Relaxed crystal structures

GdZrAu2Ga2 (P-6m2), relaxed in r2SCAN:
{"group": "P-6m2", "cell": {"a": 4.46, "c": 6.903}, "sites": [["Gd", "1a", 0, 0, 0], ["Zr", "1b", 0, 0, 0.5], ["Au", "2h", "1/3", "2/3", 0.2683], ["Ga", "2i", "2/3", "1/3", 0.2936]]}

GdAuSi (P-6m2), relaxed in r2SCAN:
{"group": "P-6m2", "cell": {"a": 4.237, "c": 4.103}, "sites": [["Gd", "1a", 0, 0, 0], ["Au", "1f", "2/3", "1/3", 0.5], ["Si", "1d", "1/3", "2/3", 0.5]]}

YAuSi (P-6m2), relaxed in r2SCAN:
{"group": "P-6m2", "cell": {"a": 4.215, "c": 4.055}, "sites": [["Y", "1a", 0, 0, 0], ["Au", "1d", "1/3", "2/3", 0.5], ["Si", "1f", "2/3", "1/3", 0.5]]}

LuYAu2Si2 (P-6m2), relaxed in r2SCAN:
{"group": "P-6m2", "cell": {"a": 4.279, "c": 7.448}, "sites": [["Y", "1a", 0, 0, 0], ["Lu", "1b", 0, 0, 0.5], ["Au", "2h", "1/3", "2/3", 0.283], ["Si", "2i", "2/3", "1/3", 0.2313]]}

GdAuGe (P-6m2), relaxed in r2SCAN:
{"group": "P-6m2", "cell": {"a": 4.422, "c": 7.569}, "sites": [["Gd", "1a", 0, 0, 0], ["Gd", "1b", 0, 0, 0.5], ["Au", "2h", "1/3", "2/3", 0.216], ["Ge", "2i", "2/3", "1/3", 0.2788]]}

GdLuAu2Si2 (P-6m2), relaxed in r2SCAN:
{"group": "P-6m2", "cell": {"a": 4.288, "c": 7.488}, "sites": [["Gd", "1a", 0, 0, 0], ["Lu", "1b", 0, 0, 0.5], ["Au", "2h", "1/3", "2/3", 0.2858], ["Si", "2i", "2/3", "1/3", 0.2334]]}

LaYAu2Si2 (P-6m2), relaxed in r2SCAN:
{"group": "P-6m2", "cell": {"a": 4.296, "c": 8.234}, "sites": [["La", "1a", 0, 0, 0], ["Y", "1b", 0, 0, 0.5], ["Au", "2h", "1/3", "2/3", 0.2793], ["Si", "2i", "2/3", "1/3", 0.2502]]}

LaYAu2Ge2 (P-6m2), relaxed in r2SCAN:
{"group": "P-6m2", "cell": {"a": 4.416, "c": 7.962}, "sites": [["La", "1a", 0, 0, 0], ["Y", "1b", 0, 0, 0.5], ["Au", "2h", "1/3", "2/3", 0.2935], ["Ge", "2i", "2/3", "1/3", 0.2405]]}

CaAuSi (P-6m2), relaxed in r2SCAN:
{"group": "P-6m2", "cell": {"a": 4.321, "c": 3.952}, "sites": [["Ca", "1a", 0, 0, 0], ["Au", "1d", "1/3", "2/3", 0.5], ["Si", "1f", "2/3", "1/3", 0.5]]}

SrCaAu2Si2 (P-6m2), relaxed in r2SCAN:
{"group": "P-6m2", "cell": {"a": 4.269, "c": 8.785}, "sites": [["Sr", "1a", 0, 0, 0], ["Ca", "1b", 0, 0, 0.5], ["Au", "2h", "1/3", "2/3", 0.2635], ["Si", "2i", "2/3", "1/3", 0.2613]]}

SrCaAu2Ge2 (P-6m2), relaxed in r2SCAN:
{"group": "P-6m2", "cell": {"a": 4.6, "c": 7.382}, "sites": [["Sr", "1a", 0, 0, 0], ["Ca", "1b", 0, 0, 0.5], ["Au", "2h", "1/3", "2/3", 0.2737], ["Ge", "2i", "2/3", "1/3", 0.303]]}

CaYAu2Si2 (P-6m2), relaxed in r2SCAN:
{"group": "P-6m2", "cell": {"a": 4.261, "c": 8.041}, "sites": [["Ca", "1a", 0, 0, 0], ["Y", "1b", 0, 0, 0.5], ["Au", "2h", "1/3", "2/3", 0.2506], ["Si", "2i", "2/3", "1/3", 0.2674]]}
